Relaxed structures from a DFT study of the aqueous cleavage of the Si-O bond of Si(OH)3-OSiF3 (a cluster model of SiO2) by OH⁻; 3 further explicit waters

They can include metastable forms and fragments. Learned potentials proposed many of the starting structures.

The reactants' complex (3 F, 10 H, 8 O and 2 Si atoms, charge -1, singlet), relaxed in B3LYP-D4 in a continuum of water:
23
pbc="F F F"
O -1.084 0.526 -0.241
Si 0.087 0.196 -1.253
O 0.736 1.467 -2.057
O -0.251 -0.894 -2.432
O 1.369 -0.486 -0.368
Si 1.743 -1.099 1.031
F 1.258 -0.226 2.269
F 3.317 -1.246 1.187
F 1.144 -2.553 1.263
O -0.522 2.408 1.496
O -2.229 -1.579 0.833
O -1.358 -3.108 -1.258
O 1.08 3.593 -0.373
H 0.006 1.988 2.191
H 0.88 2.286 -1.517
H -0.645 -1.741 -2.103
H -0.766 1.656 0.866
H -1.797 -0.74 0.474
H -1.791 -1.752 1.68
H -0.66 -3.71 -0.958
H -1.685 -2.661 -0.434
H 0.655 4.411 -0.671
H 0.513 3.264 0.373

The products' complex (3 F, 10 H, 8 O and 2 Si atoms, charge -1, singlet), relaxed in B3LYP-D4 in a continuum of water:
23
pbc="F F F"
O -1.364 -3.5 0.54
Si -0.662 -2.063 0.164
O 0.666 -2.487 -0.684
O -1.721 -1.185 -0.729
O 1.973 -0.228 -1.14
Si 2.701 0.405 0.078
F 4.09 1.139 -0.268
F 1.878 1.545 0.857
F 3.116 -0.625 1.241
O -0.244 -1.245 1.514
O -1.362 1.126 2.038
O -0.317 0.781 -1.992
O -1.15 2.667 -0.199
H -2.091 -3.497 1.179
H 1.245 -1.705 -0.914
H -1.325 -0.444 -1.253
H -0.664 -0.36 1.699
H -1.294 1.715 1.242
H -0.864 1.584 2.733
H -0.333 0.891 -2.954
H 0.6 0.451 -1.755
H -2.016 2.995 -0.486
H -0.863 2.043 -0.911

An intermediate (3 F, 10 H, 8 O and 2 Si atoms, charge -1, singlet), relaxed in B3LYP-D4 in a continuum of water:
23
pbc="F F F"
O -2.255 -1.589 -0.239
Si -1.027 -0.44 -0.313
O -0.929 -0.361 1.432
O -1.48 1.188 -0.418
O -1.121 -0.524 -2.169
Si -0.008 -0.885 -3.21
F 0.596 -2.362 -3.116
F 1.259 0.089 -3.266
F -0.595 -0.815 -4.7
O 0.577 -0.872 -0.467
O 0.96 0.99 2.709
O 0.165 3.031 0.887
O 2.376 -1.119 1.669
H -2.572 -1.853 -1.114
H -1.784 -0.214 1.858
H -1.631 1.473 -1.33
H 0.195 0.496 2.291
H 0.755 1.048 3.654
H 2.045 -0.331 2.162
H -0.434 2.416 0.406
H 0.532 2.468 1.599
H 1.128 -0.973 0.339
H 3.248 -0.861 1.334

An intermediate (3 F, 10 H, 8 O and 2 Si atoms, charge -1, singlet), relaxed in B3LYP-D4 in a continuum of water:
23
pbc="F F F"
O -0.836 -0.044 0.179
Si 0.348 -1.105 -0.25
O 0.677 -1.384 -1.863
O 1.348 -1.742 0.925
O -0.789 -2.486 -0.157
Si -2.325 -2.536 0.165
F -2.735 -2.075 1.636
F -2.863 -4.036 0.056
F -3.264 -1.707 -0.823
O 0.778 2.262 -1.862
O 1.739 1.852 1.703
O 1.665 0.261 -0.394
O -0.377 2.5 0.411
H -0.673 0.957 0.276
H 0.136 -2.089 -2.244
H 0.994 -2.547 1.33
H 1.426 2.968 -2.001
H 1.807 0.771 0.463
H 0.857 2.211 1.327
H 0.264 2.513 -1.013
H 1.428 0.974 -1.066
H -1.116 3.07 0.665
H 1.511 1.413 2.536
